Relaxed structures from a DFT study of an O vacancy in a stack of monoclinic HfO2(010) between W(110) electrodes

They can include metastable forms and reference structures, such as a clean host or a free molecule. Learned potentials proposed many of the starting structures, and made any amorphous part.

A periodic cell (Hf56O111W75), relaxed in r2SCAN:
242
Lattice="10.59 0 0 -1.6816 10.0883 0 0.0803 -0.7164 30.0287" pbc="T T T"
W 5.795 4.868 0.01
W 6.17 7.543 0.026
W 5.592 2.227 0.101
W 8.559 5.513 0.139
W 0.815 6.153 0.052
W 3.37 6.853 0.102
W 3.253 4.219 0.168
W 4.155 0.442 2.182
W 6.887 1.121 2.164
W 9.597 1.793 2.162
W 1.709 2.453 2.197
W 7.141 3.814 2.247
W -0.728 4.47 2.212
W 7.404 6.507 2.229
W -0.477 7.176 2.234
W 2.236 7.855 2.245
W 4.945 8.535 2.195
W 7.676 9.191 2.188
W -0.213 9.864 2.178
W 4.419 3.137 2.25
W 1.958 5.144 2.26
W 4.717 5.832 2.278
W 8.132 0.112 4.419
W 0.25 0.785 4.442
W 5.671 2.119 4.449
W 8.385 2.794 4.433
W 6.195 7.517 4.445
W 8.903 8.181 4.445
W 3.727 9.53 4.437
W 2.952 1.451 4.45
W 0.499 3.46 4.466
W 3.21 4.14 4.49
W 5.932 4.818 4.461
W 8.648 5.487 4.469
W 0.759 6.176 4.477
W 3.467 6.844 4.476
W 0.998 8.862 4.462
W 6.894 1.112 6.647
W 4.176 0.45 6.687
W 9.635 1.76 6.662
W 4.442 3.128 6.716
W 7.176 3.798 6.703
W -0.68 4.481 6.696
W 1.973 5.134 6.716
W 4.728 5.837 6.673
W 7.451 6.489 6.679
W -0.474 7.146 6.736
W 2.262 7.849 6.701
W 4.985 8.541 6.659
W 7.674 9.167 6.667
W -0.199 9.845 6.705
W 1.725 2.464 6.755
W 8.433 2.806 8.739
W 3.278 4.19 8.848
W 3.451 6.847 8.766
W 6.21 7.488 8.823
W 8.118 0.109 8.939
W 0.137 0.726 8.854
W 5.964 4.831 8.887
W 0.788 6.149 8.92
W 0.935 8.872 8.935
W 3.761 9.56 8.861
W 3.024 1.434 8.978
W 5.682 2.059 8.97
W 8.918 8.125 9.036
W 0.548 3.468 9.107
W 8.612 5.435 9.103
O 2.324 3.037 10.295
O 0.09 1.88 10.557
O 4.542 4.805 10.564
O 2.72 0.059 10.696
O 5.705 7.404 10.791
O 3.713 9.039 10.847
O 8.076 -0.023 10.905
O 5.955 2.539 11.034
Hf 7.858 3.52 11.489
Hf -0.406 6.05 11.53
Hf 7.388 8.419 11.467
Hf 3.982 2.957 11.57
Hf 1.948 8.491 11.616
Hf 6.335 0.565 11.81
Hf 1.007 0.707 11.899
Hf 5.436 5.911 12.062
O 1.606 6.579 12.489
O 2.589 1.832 12.66
O 7.909 1.862 12.664
O 9.369 4.465 12.843
O 7.047 6.925 12.85
O 8.492 9.538 12.91
O 6.624 4.434 13.032
O 3.914 4.466 13.04
O 0.561 9.356 13.119
O 3.14 9.567 13.116
O 5.104 1.972 13.234
O 5.785 9.463 13.207
O -0.947 6.975 13.302
O 4.346 7.013 13.33
O 0.037 1.844 13.391
Hf 8.862 0.73 14.05
Hf 3.544 0.752 14.125
Hf 8.084 5.803 14.128
Hf 2.734 5.932 14.054
Hf -0.809 8.594 14.544
Hf -0.086 3.441 14.551
Hf 5.297 3.564 14.59
Hf 4.496 8.68 14.59
O 8.862 2.48 15.214
O 1.438 4.806 15.214
O 2.723 7.575 15.194
O 3.616 2.488 15.255
O 8.1 7.502 15.282
O 2.283 -0.1 15.611
O 7.608 -0.081 15.643
O 10.236 -0.111 15.627
O 6.735 4.928 15.57
O 4.937 -0.078 15.705
O 9.386 4.921 15.66
O 4.078 4.97 15.657
O 6.241 2.468 15.998
O 0.133 7.514 15.985
O 5.399 7.535 16.014
O 0.899 2.493 16.05
Hf 2.642 3.545 16.672
Hf 7.937 3.55 16.728
Hf 1.83 8.614 16.725
Hf 7.135 8.589 16.709
Hf 0.918 0.751 17.143
Hf 0.052 5.832 17.144
Hf 5.368 5.818 17.145
Hf 6.235 0.756 17.17
O 2.664 1.816 17.782
O 7.961 1.822 17.813
O 1.832 6.835 17.761
O 7.108 6.85 17.817
O 1.275 4.429 18.168
O 3.929 4.418 18.17
O 6.579 4.404 18.227
O 9.227 4.423 18.179
O 0.471 9.451 18.245
O 3.119 9.455 18.198
O 8.418 9.457 18.166
O 5.767 9.453 18.261
O 0.029 1.807 18.634
O 5.314 1.821 18.629
O -0.814 6.855 18.604
O 4.468 6.859 18.628
Hf 3.583 0.78 19.297
Hf 8.876 0.757 19.308
Hf 2.737 5.811 19.291
Hf 8.017 5.791 19.304
Hf 0.022 3.541 19.733
Hf 5.306 3.554 19.743
Hf -0.79 8.58 19.747
Hf 4.498 8.59 19.761
O 3.57 2.513 20.373
O 8.877 2.505 20.373
O 2.761 7.532 20.41
O 8.08 7.517 20.388
O 1.455 4.935 20.728
O 6.742 4.93 20.736
O 2.319 -0.122 20.752
O 7.604 -0.119 20.756
O 10.254 -0.12 20.835
O 4.954 -0.104 20.862
O 4.097 4.93 20.886
O 9.395 4.932 20.87
O 0.944 2.496 21.205
O 6.222 2.481 21.204
O 0.138 7.529 21.214
O 5.436 7.499 21.195
Hf 7.944 3.545 21.889
Hf 2.661 3.558 21.91
Hf 1.861 8.606 21.913
Hf 7.153 8.563 21.878
Hf 0.973 0.737 22.306
Hf 0.11 5.8 22.348
Hf 6.215 0.785 22.36
Hf 5.375 5.807 22.373
O 2.71 1.811 22.936
O 7.983 1.784 22.946
O 7.139 6.855 23.042
O 1.847 6.892 23.062
O 6.567 4.372 23.343
O 5.785 9.377 23.309
O 1.304 4.405 23.418
O 9.242 4.376 23.396
O 3.915 4.456 23.445
O 8.483 9.365 23.358
O 0.511 9.466 23.422
O 3.153 9.47 23.387
O 0.078 1.761 23.765
O -0.739 6.844 23.826
O 4.463 6.872 23.845
O 5.331 1.876 23.865
Hf 8.889 0.646 24.366
Hf 3.571 0.818 24.523
Hf 2.728 5.818 24.534
Hf 8.078 5.758 24.459
Hf -0.022 3.441 24.944
Hf 4.55 8.667 24.916
Hf 5.268 3.599 25.003
Hf -0.659 8.607 25.011
O 7.372 0.14 25.621
O 9.067 2.188 25.625
O 3.471 2.552 25.643
O 6.685 4.996 25.728
O 2.379 -0.113 25.919
O 4.941 -0.026 25.934
O 1.315 4.955 25.909
O 8.574 7.2 25.875
O 3.084 7.414 25.951
O 10.129 -0.381 26.075
O 9.264 4.651 26.135
O 3.956 4.95 26.219
O 5.841 7.609 26.287
O 0.525 7.58 26.408
O 0.848 2.417 26.504
O 6.142 2.672 26.591
Hf 2.446 3.61 27.097
Hf 1.981 8.9 27.164
Hf -0.185 5.954 27.341
Hf 6.426 0.755 27.39
Hf 9.943 1.244 27.392
Hf 7.514 4.081 27.364
Hf 7.506 8.087 27.366
Hf 4.53 6.58 27.492
O 8.254 -0.277 27.91
O 8.219 2.174 27.92
O 4.019 8.729 27.883
O 8.539 6.018 28.228
O 0.662 4.332 28.333
O 6.023 5.277 28.258
O 4.536 0.857 28.425
O 2.377 2.395 28.763
W 8.203 -0.61 29.945
W 3.045 0.689 29.882
W 3.769 8.692 29.896
W 0.359 -0.02 29.973
W 8.417 2.187 29.952
W 0.565 2.689 29.956
W 8.994 7.431 29.971
W 1.066 8.135 29.984

A periodic cell (Hf56O111W75, net moment 1 μB), relaxed in r2SCAN:
242
Lattice="10.59 0 0 -1.6816 10.0883 0 0.0803 -0.7164 30.0287" pbc="T T T"
W 5.798 4.89 0.011
W 6.171 7.563 0.03
W 5.594 2.252 0.102
W 8.56 5.536 0.139
W 0.815 6.175 0.054
W 3.373 6.875 0.106
W 3.255 4.243 0.17
W 4.156 0.469 2.182
W 6.888 1.147 2.164
W 9.597 1.82 2.164
W 1.709 2.481 2.198
W 7.141 3.842 2.248
W -0.728 4.496 2.214
W 7.404 6.533 2.231
W -0.478 7.201 2.235
W 2.235 7.881 2.246
W 4.945 8.561 2.196
W 7.676 9.217 2.188
W -0.214 9.89 2.179
W 4.42 3.163 2.251
W 1.958 5.17 2.262
W 4.715 5.857 2.282
W 8.13 0.142 4.417
W 0.247 0.816 4.44
W 2.951 1.482 4.448
W 8.385 2.825 4.434
W 6.193 7.546 4.444
W 8.899 8.21 4.443
W 3.726 9.56 4.436
W 5.672 2.152 4.45
W 0.497 3.492 4.468
W 3.206 4.169 4.495
W 5.93 4.848 4.465
W 8.646 5.516 4.471
W 0.756 6.204 4.479
W 3.467 6.872 4.477
W 0.998 8.892 4.456
W 6.897 1.147 6.646
W 4.177 0.486 6.678
W 9.629 1.795 6.662
W 4.441 3.164 6.714
W 7.176 3.835 6.71
W -0.686 4.519 6.708
W 1.971 5.166 6.722
W 4.723 5.868 6.675
W 7.45 6.518 6.686
W -0.475 7.175 6.734
W 2.257 7.878 6.697
W 4.983 8.571 6.656
W 7.668 9.2 6.664
W -0.202 9.881 6.689
W 1.722 2.499 6.759
W 8.436 2.855 8.749
W 3.429 6.883 8.766
W 6.199 7.512 8.828
W 3.761 9.595 8.84
W 8.114 0.139 8.942
W 0.126 0.748 8.854
W 3.275 4.229 8.858
W 5.969 4.865 8.888
W 0.927 8.923 8.895
W 3.026 1.481 8.96
W 5.685 2.095 8.961
W 0.742 6.214 8.958
W 8.9 8.179 8.995
W 0.555 3.5 9.104
W 8.65 5.468 9.143
O 2.325 3.058 10.295
O 0.115 1.877 10.546
O 4.549 4.794 10.573
O 2.687 0.11 10.666
O 5.673 7.423 10.796
O 3.694 9.086 10.827
O 8.059 -0.029 10.909
O 5.903 2.489 11.039
Hf 7.383 8.412 11.45
Hf 7.78 3.502 11.502
Hf 3.954 2.957 11.601
Hf 1.925 8.543 11.582
Hf -0.148 5.745 11.802
Hf 6.331 0.543 11.854
Hf 0.986 0.72 11.931
Hf 5.403 5.927 12.07
O 1.675 6.679 12.463
O 2.588 1.817 12.676
O 7.89 1.846 12.658
O 7.057 6.904 12.821
O 9.226 4.382 12.861
O 8.487 9.506 12.905
O 3.885 4.447 13.05
O 6.559 4.429 13.03
O 0.541 9.352 13.099
O 3.127 9.548 13.116
O 5.769 9.454 13.227
O 5.097 1.955 13.256
O -0.892 6.887 13.306
O 0.027 1.824 13.408
O 4.327 6.966 13.377
Hf 3.541 0.737 14.143
Hf 8.866 0.737 14.065
Hf 8.052 5.772 14.124
Hf 2.673 5.863 14.067
Hf -0.014 3.48 14.54
Hf -0.806 8.563 14.539
Hf 5.289 3.548 14.606
Hf 4.479 8.642 14.601
O 8.87 2.485 15.19
O 2.693 7.548 15.19
O 8.092 7.492 15.247
O 3.608 2.474 15.269
O 1.447 4.861 15.438
O 2.278 -0.129 15.605
O 10.244 -0.133 15.62
O 6.743 4.909 15.57
O 9.4 4.913 15.636
O 4.934 -0.101 15.711
O 7.612 -0.097 15.654
O 4.087 4.949 15.668
O 0.921 2.479 16.039
O 6.244 2.452 16.003
O 0.115 7.5 16.002
O 5.398 7.519 16.026
Hf 2.66 3.537 16.709
Hf 7.96 3.522 16.709
Hf 1.829 8.584 16.731
Hf 7.142 8.575 16.701
Hf 0.923 0.739 17.14
Hf 0.083 5.788 17.132
Hf 6.242 0.737 17.171
Hf 5.379 5.802 17.154
O 2.665 1.792 17.796
O 7.972 1.802 17.806
O 1.84 6.822 17.782
O 7.125 6.833 17.805
O 1.298 4.405 18.221
O 3.948 4.407 18.188
O 6.597 4.388 18.227
O 9.249 4.401 18.162
O 0.474 9.435 18.246
O 3.126 9.438 18.204
O 8.424 9.443 18.16
O 5.777 9.435 18.265
O 0.035 1.793 18.634
O 5.325 1.805 18.634
O -0.796 6.829 18.612
O 4.481 6.843 18.639
Hf 8.885 0.742 19.305
Hf 3.591 0.764 19.302
Hf 2.745 5.799 19.308
Hf 8.037 5.774 19.291
Hf 0.033 3.525 19.741
Hf 5.321 3.541 19.744
Hf -0.782 8.554 19.739
Hf 4.506 8.579 19.762
O 3.582 2.501 20.378
O 8.881 2.49 20.373
O 2.771 7.521 20.421
O 8.081 7.502 20.381
O 6.756 4.919 20.737
O 2.328 -0.137 20.755
O 7.611 -0.129 20.759
O 10.262 -0.136 20.834
O 1.467 4.928 20.756
O 4.963 -0.116 20.869
O 4.11 4.917 20.894
O 9.406 4.917 20.87
O 0.955 2.481 21.209
O 6.232 2.471 21.21
O 0.144 7.518 21.222
O 5.443 7.491 21.201
Hf 2.674 3.546 21.914
Hf 7.953 3.535 21.886
Hf 1.868 8.597 21.916
Hf 7.163 8.552 21.872
Hf 0.98 0.722 22.304
Hf 6.224 0.775 22.361
Hf 0.12 5.788 22.35
Hf 5.386 5.799 22.373
O 2.717 1.798 22.939
O 7.992 1.775 22.949
O 7.15 6.846 23.041
O 1.854 6.885 23.07
O 6.577 4.363 23.346
O 5.794 9.366 23.312
O 1.314 4.393 23.428
O 3.924 4.448 23.45
O 9.251 4.366 23.398
O 8.491 9.354 23.362
O 0.518 9.456 23.426
O 3.159 9.463 23.394
O 0.087 1.75 23.768
O -0.729 6.833 23.834
O 5.338 1.869 23.869
O 4.472 6.863 23.85
Hf 8.896 0.638 24.365
Hf 3.577 0.812 24.523
Hf 2.735 5.811 24.535
Hf 8.085 5.751 24.457
Hf -0.016 3.433 24.942
Hf 4.554 8.663 24.914
Hf 5.275 3.595 25
Hf -0.657 8.601 25.008
O 7.374 0.138 25.62
O 9.073 2.18 25.626
O 3.476 2.549 25.644
O 6.688 4.996 25.728
O 2.382 -0.117 25.922
O 4.944 -0.028 25.939
O 1.319 4.953 25.913
O 8.572 7.199 25.872
O 3.087 7.412 25.954
O 10.133 -0.385 26.081
O 9.267 4.644 26.143
O 3.961 4.948 26.224
O 5.843 7.61 26.294
O 0.527 7.577 26.413
O 0.853 2.416 26.509
O 6.146 2.674 26.595
Hf 2.452 3.609 27.093
Hf 1.982 8.896 27.161
Hf -0.183 5.95 27.34
Hf 6.43 0.756 27.387
Hf 9.944 1.245 27.392
Hf 7.513 4.086 27.366
Hf 7.508 8.089 27.363
Hf 4.529 6.581 27.494
O 8.258 -0.269 27.91
O 8.224 2.183 27.922
O 4.021 8.736 27.884
O 8.542 6.042 28.227
O 0.671 4.339 28.339
O 6.029 5.293 28.258
O 4.545 0.871 28.434
O 2.381 2.411 28.769
W 8.205 -0.589 29.945
W 3.047 0.71 29.885
W 3.771 8.713 29.894
W 0.361 0.003 29.978
W 8.419 2.21 29.952
W 0.565 2.716 29.958
W 8.996 7.452 29.973
W 1.067 8.156 29.988

A periodic cell (Hf56O111W75), relaxed in r2SCAN:
242
Lattice="10.59 0 0 -1.6816 10.0883 0 0.0803 -0.7164 30.0287" pbc="T T T"
W 5.747 4.886 0.003
W 6.133 7.559 0.025
W 5.545 2.251 0.09
W 8.516 5.529 0.141
W 0.765 6.17 0.05
W 3.322 6.871 0.095
W 3.207 4.241 0.162
W 4.098 0.467 2.17
W 6.832 1.146 2.156
W 9.542 1.818 2.155
W 1.653 2.479 2.192
W 4.362 3.16 2.241
W 7.083 3.841 2.239
W 9.807 4.492 2.212
W 7.346 6.531 2.223
W -0.534 7.199 2.229
W 2.176 7.88 2.236
W 4.887 8.559 2.186
W 7.621 9.215 2.181
W -0.272 9.888 2.17
W 1.901 5.169 2.254
W 4.657 5.856 2.272
W 8.067 0.141 4.402
W 0.183 0.816 4.432
W 2.884 1.485 4.44
W 5.604 2.149 4.432
W 8.321 2.825 4.425
W 6.127 7.548 4.433
W 8.834 8.211 4.435
W 0.933 8.894 4.444
W 3.66 9.56 4.424
W 0.433 3.494 4.459
W 3.14 4.17 4.488
W 5.865 4.849 4.451
W 8.58 5.52 4.462
W 0.689 6.2 4.472
W 3.4 6.871 4.464
W 6.823 1.15 6.625
W 9.561 1.8 6.646
W 4.92 8.567 6.636
W 4.109 0.485 6.66
W 4.368 3.175 6.697
W 7.099 3.841 6.673
W -0.756 4.525 6.708
W 1.892 5.163 6.718
W 4.652 5.871 6.665
W 7.373 6.52 6.685
W -0.544 7.181 6.718
W 2.17 7.879 6.676
W 7.595 9.201 6.658
W -0.275 9.887 6.684
W 1.648 2.499 6.757
W 8.349 2.867 8.717
W 3.337 6.896 8.727
W 3.665 9.57 8.799
W 8.041 0.169 8.908
W 0.042 0.757 8.862
W 2.955 1.504 8.931
W 5.636 2.134 8.895
W 3.199 4.234 8.862
W 5.896 4.87 8.884
W 6.091 7.526 8.869
W 0.854 8.925 8.888
W 0.616 6.231 8.997
W 8.8 8.195 8.953
W 0.473 3.5 9.12
W 8.553 5.478 9.054
O 2.298 3.049 10.321
O 2.615 0.123 10.627
O 0.067 1.877 10.571
O 4.514 4.786 10.575
O 3.604 9.519 10.82
O 7.951 0.069 10.88
O 5.563 7.536 10.86
O 5.906 2.376 11.015
Hf 7.313 8.52 11.436
Hf 7.837 3.46 11.519
Hf 3.978 2.943 11.587
Hf 1.961 8.633 11.56
Hf 1.003 0.756 11.945
Hf 0.168 5.692 11.982
Hf 5.453 5.925 12.032
Hf 6.356 0.565 12.098
O 1.864 6.768 12.477
O 2.669 1.784 12.678
O 7.944 1.857 12.73
O 7.19 6.862 12.679
O 9.278 4.38 12.813
O 8.529 9.522 12.884
O 6.617 4.413 13
O 3.972 4.415 13.059
O 0.587 9.359 13.085
O 3.186 9.487 13.194
O 5.164 1.932 13.302
O -0.764 6.858 13.327
O 5.863 9.419 13.273
O 0.104 1.835 13.448
O 4.463 6.902 13.452
Hf 8.964 0.749 14.133
Hf 2.726 5.798 14.092
Hf 8.117 5.769 14.076
Hf 3.59 0.726 14.185
Hf 0.097 3.546 14.539
Hf -0.742 8.548 14.536
Hf 5.351 3.562 14.614
Hf 4.531 8.578 14.649
O 8.943 2.495 15.207
O 2.747 7.516 15.222
O 8.116 7.505 15.185
O 3.664 2.468 15.282
O 1.526 4.871 15.549
O 6.809 4.908 15.546
O 2.33 -0.142 15.61
O 10.309 -0.144 15.628
O 9.464 4.93 15.619
O 4.986 -0.119 15.741
O 7.671 -0.107 15.679
O 4.155 4.925 15.697
O 6.298 2.449 16.01
O 0.991 2.479 16.047
O 0.146 7.502 16.026
O 5.454 7.508 16.081
Hf 2.722 3.525 16.74
Hf 8.022 3.519 16.697
Hf 1.88 8.566 16.749
Hf 7.203 8.559 16.711
Hf 0.141 5.774 17.144
Hf 0.976 0.746 17.152
Hf 6.294 0.735 17.185
Hf 5.434 5.784 17.181
O 2.713 1.777 17.816
O 8.021 1.801 17.813
O 1.882 6.819 17.811
O 7.197 6.815 17.799
O 3.998 4.4 18.215
O 6.648 4.379 18.236
O 9.303 4.394 18.157
O 3.172 9.426 18.225
O 8.47 9.437 18.166
O 1.353 4.393 18.261
O 0.519 9.428 18.258
O 5.827 9.425 18.277
O 0.076 1.786 18.645
O 5.368 1.798 18.646
O -0.746 6.816 18.633
O 4.533 6.829 18.659
Hf 3.634 0.75 19.32
Hf 8.923 0.736 19.312
Hf 2.786 5.79 19.332
Hf 8.087 5.761 19.301
Hf -0.747 8.547 19.742
Hf 0.071 3.52 19.752
Hf 5.359 3.534 19.753
Hf 4.544 8.575 19.77
O 3.618 2.492 20.393
O 8.912 2.484 20.381
O 2.808 7.514 20.44
O 8.11 7.494 20.385
O 6.789 4.912 20.744
O 2.359 -0.144 20.767
O 7.642 -0.134 20.767
O 10.292 -0.145 20.842
O 1.499 4.927 20.781
O 4.995 -0.123 20.881
O 4.143 4.908 20.907
O 9.439 4.909 20.876
O 0.986 2.474 21.217
O 6.261 2.463 21.221
O 0.169 7.513 21.235
O 5.475 7.483 21.211
Hf 2.701 3.539 21.921
Hf 7.979 3.527 21.89
Hf 7.189 8.543 21.875
Hf 1.892 8.589 21.925
Hf 1.002 0.715 22.311
Hf 6.244 0.771 22.372
Hf 0.142 5.785 22.362
Hf 5.409 5.795 22.384
O 2.732 1.792 22.947
O 8.01 1.769 22.957
O 7.17 6.842 23.054
O 1.866 6.882 23.084
O 5.812 9.357 23.317
O 1.331 4.386 23.441
O 6.597 4.357 23.354
O 9.267 4.363 23.402
O 8.508 9.345 23.372
O 0.535 9.45 23.436
O 3.174 9.461 23.402
O 3.938 4.445 23.458
O 0.098 1.741 23.772
O -0.718 6.826 23.848
O 5.346 1.868 23.874
O 4.482 6.858 23.854
Hf 8.905 0.625 24.368
Hf 3.583 0.81 24.53
Hf 8.096 5.739 24.466
Hf 2.743 5.805 24.544
Hf -0.011 3.426 24.94
Hf 4.559 8.659 24.914
Hf 5.276 3.593 25.001
Hf -0.651 8.599 25.014
O 7.371 0.141 25.62
O 9.076 2.171 25.625
O 3.471 2.551 25.648
O 6.681 5 25.732
O 2.378 -0.111 25.926
O 4.945 -0.03 25.94
O 1.311 4.955 25.921
O 8.592 7.184 25.9
O 3.087 7.413 25.953
O 10.128 -0.393 26.087
O 9.258 4.632 26.134
O 3.955 4.947 26.227
O 5.839 7.606 26.296
O 0.533 7.581 26.418
O 0.848 2.412 26.512
O 6.133 2.674 26.601
Hf 2.441 3.609 27.094
Hf 1.976 8.903 27.166
Hf -0.209 5.956 27.324
Hf 6.416 0.756 27.383
Hf 9.93 1.248 27.385
Hf 7.499 4.09 27.369
Hf 7.498 8.092 27.366
Hf 4.514 6.584 27.493
O 8.24 -0.269 27.909
O 8.209 2.184 27.917
O 4.009 8.738 27.886
O 8.519 5.998 28.234
O 0.621 4.338 28.338
O 6.003 5.288 28.26
O 4.504 0.858 28.422
O 2.335 2.408 28.765
W 8.162 -0.592 29.942
W 3.001 0.706 29.876
W 8.371 2.204 29.946
W 3.729 8.71 29.892
W 0.32 -0.003 29.976
W 0.521 2.712 29.954
W 8.95 7.445 29.966
W 1.02 8.151 29.978

A periodic cell (Hf56O111W75), relaxed in HSE06:
242
Lattice="10.59 0 0 -1.6816 10.0883 0 0.0803 -0.7164 30.0287" pbc="T T T"
W 5.81 4.888 0.024
W 5.609 2.246 0.119
W 8.572 5.536 0.142
W 0.831 6.16 0.078
W 3.386 6.869 0.127
W 6.181 7.548 0.05
W 3.265 4.228 0.189
W 4.171 0.454 2.199
W 6.897 1.132 2.167
W 9.611 1.809 2.167
W 1.721 2.465 2.211
W -0.721 4.487 2.214
W 7.419 6.523 2.234
W -0.465 7.189 2.248
W 4.961 8.547 2.207
W 7.691 9.208 2.2
W -0.198 9.877 2.192
W 4.433 3.152 2.256
W 7.158 3.829 2.257
W 1.97 5.153 2.271
W 4.732 5.842 2.292
W 2.253 7.867 2.26
W 8.147 0.127 4.425
W 0.26 0.801 4.446
W 8.396 2.807 4.43
W 6.208 7.53 4.448
W 8.915 8.196 4.449
W 3.738 9.544 4.445
W 2.966 1.464 4.452
W 5.687 2.131 4.459
W 0.511 3.473 4.47
W 3.225 4.152 4.499
W 5.944 4.831 4.461
W 8.662 5.499 4.476
W 0.772 6.19 4.481
W 3.479 6.856 4.482
W 1.01 8.875 4.47
W 6.907 1.125 6.643
W 4.191 0.46 6.691
W 9.647 1.775 6.665
W 1.738 2.477 6.749
W 4.452 3.138 6.715
W 7.194 3.81 6.71
W -0.668 4.497 6.686
W 1.985 5.144 6.719
W 4.741 5.849 6.673
W 7.459 6.506 6.679
W -0.462 7.158 6.734
W 2.277 7.858 6.702
W 4.999 8.555 6.661
W 7.682 9.184 6.662
W -0.186 9.858 6.702
W 8.445 2.818 8.73
W 0.149 0.752 8.844
W 3.292 4.198 8.843
W 3.466 6.861 8.761
W 6.216 7.502 8.812
W 8.128 0.116 8.944
W 5.962 4.843 8.875
W 0.794 6.164 8.909
W 0.944 8.89 8.924
W 3.777 9.576 8.85
W 3.026 1.446 8.969
W 5.698 2.069 8.97
W 8.929 8.148 9.013
W 0.567 3.478 9.096
W 8.613 5.446 9.1
O 2.327 3.045 10.274
O 0.099 1.901 10.541
O 4.558 4.801 10.556
O 2.735 0.055 10.689
O 5.72 7.404 10.782
O 3.711 9.021 10.835
O 8.093 -0.039 10.9
O 5.951 2.544 11.032
Hf 7.839 3.513 11.476
Hf -0.392 6.029 11.543
Hf 7.404 8.4 11.457
Hf 3.98 2.956 11.557
Hf 1.952 8.495 11.614
Hf 6.343 0.557 11.771
Hf 1.01 0.705 11.871
Hf 5.437 5.919 12.053
O 1.594 6.576 12.489
O 2.585 1.832 12.645
O 7.902 1.863 12.649
O 9.37 4.472 12.835
O 7.025 6.935 12.867
O 8.492 9.54 12.901
O 6.625 4.442 13.023
O 3.919 4.47 13.032
O 0.557 9.363 13.111
O 3.134 9.572 13.104
O 5.089 1.976 13.221
O 5.771 9.478 13.202
O -0.971 6.984 13.275
O 4.326 7.016 13.311
O 0.028 1.84 13.377
Hf 8.855 0.729 14.034
Hf 3.541 0.756 14.113
Hf 8.079 5.804 14.123
Hf 2.738 5.927 14.053
Hf -0.09 3.425 14.549
Hf -0.815 8.595 14.533
Hf 5.292 3.558 14.579
Hf 4.492 8.678 14.577
O 8.861 2.47 15.212
O 1.44 4.787 15.196
O 2.732 7.565 15.197
O 3.618 2.484 15.252
O 8.114 7.492 15.289
O 2.278 -0.109 15.605
O 7.605 -0.092 15.639
O 10.232 -0.123 15.619
O 6.732 4.917 15.562
O 4.933 -0.089 15.697
O 9.383 4.908 15.652
O 4.075 4.96 15.65
O 0.901 2.484 16.043
O 6.241 2.463 15.989
O 0.14 7.505 15.965
O 5.406 7.527 15.998
Hf 2.636 3.536 16.668
Hf 7.928 3.541 16.723
Hf 1.823 8.606 16.717
Hf 7.128 8.582 16.703
Hf 0.913 0.744 17.139
Hf 0.041 5.834 17.139
Hf 5.364 5.817 17.137
Hf 6.23 0.753 17.162
O 2.647 1.813 17.785
O 7.944 1.819 17.816
O 1.811 6.834 17.765
O 7.09 6.847 17.82
O 1.264 4.431 18.158
O 3.92 4.418 18.166
O 6.57 4.404 18.22
O 9.217 4.425 18.176
O 0.462 9.45 18.24
O 3.11 9.456 18.193
O 8.409 9.458 18.163
O 5.758 9.453 18.256
O 0.012 1.802 18.625
O 5.298 1.815 18.62
O -0.834 6.854 18.594
O 4.449 6.856 18.615
Hf 3.576 0.774 19.296
Hf 8.869 0.752 19.306
Hf 2.729 5.807 19.288
Hf 8.009 5.787 19.303
Hf 0.013 3.531 19.728
Hf 5.298 3.542 19.738
Hf -0.799 8.572 19.745
Hf 4.487 8.581 19.754
O 3.574 2.501 20.38
O 8.88 2.494 20.378
O 2.761 7.522 20.411
O 8.079 7.511 20.39
O 2.311 -0.137 20.749
O 1.45 4.918 20.725
O 6.736 4.913 20.732
O 7.596 -0.134 20.753
O 10.247 -0.133 20.834
O 4.946 -0.12 20.861
O 4.09 4.916 20.883
O 9.389 4.918 20.869
O 0.946 2.486 21.198
O 6.225 2.469 21.197
O 0.139 7.516 21.207
O 5.43 7.492 21.189
Hf 2.652 3.545 21.911
Hf 7.935 3.533 21.89
Hf 1.849 8.592 21.913
Hf 7.141 8.554 21.877
Hf 0.963 0.735 22.308
Hf 0.107 5.79 22.346
Hf 6.209 0.775 22.356
Hf 5.365 5.802 22.369
O 2.692 1.802 22.946
O 7.966 1.776 22.954
O 7.124 6.839 23.026
O 1.838 6.881 23.065
O 6.556 4.367 23.337
O 5.775 9.373 23.314
O 1.298 4.402 23.422
O 3.908 4.449 23.448
O 9.235 4.365 23.402
O 8.469 9.368 23.361
O 0.497 9.459 23.414
O 3.143 9.464 23.389
O 0.06 1.761 23.764
O -0.744 6.825 23.824
O 5.318 1.862 23.862
O 4.451 6.86 23.852
Hf 8.879 0.645 24.375
Hf 3.567 0.8 24.523
Hf 8.058 5.749 24.452
Hf 2.721 5.804 24.539
Hf 4.54 8.656 24.923
Hf -0.034 3.435 24.956
Hf 5.262 3.581 25.003
Hf -0.682 8.583 25
O 7.365 0.124 25.628
O 9.069 2.182 25.641
O 3.479 2.532 25.649
O 6.682 4.966 25.728
O 8.473 7.245 25.783
O 2.382 -0.159 25.907
O 4.929 -0.05 25.948
O 1.319 4.927 25.921
O 3.062 7.397 25.959
O 10.131 -0.378 26.09
O 9.258 4.662 26.171
O 3.949 4.935 26.228
O 5.809 7.605 26.315
O 0.468 7.55 26.443
O 0.849 2.407 26.51
O 6.147 2.658 26.594
Hf 2.452 3.583 27.105
Hf 1.961 8.864 27.161
Hf 6.426 0.738 27.405
Hf 9.938 1.235 27.408
Hf 7.494 4.058 27.375
Hf -0.157 5.908 27.404
Hf 7.502 8.083 27.354
Hf 4.517 6.563 27.512
O 8.252 -0.283 27.923
O 8.215 2.161 27.932
O 3.998 8.72 27.894
O 8.56 6.177 28.205
O 6.051 5.316 28.273
O 0.713 4.291 28.362
O 4.565 0.864 28.47
O 2.399 2.388 28.791
W 3.067 0.712 29.907
W 3.769 8.697 29.893
W 8.215 -0.608 29.951
W 0.373 -0.007 29.994
W 8.426 2.204 29.958
W 0.586 2.722 29.961
W 9.007 7.446 29.997
W 1.08 8.153 30.015
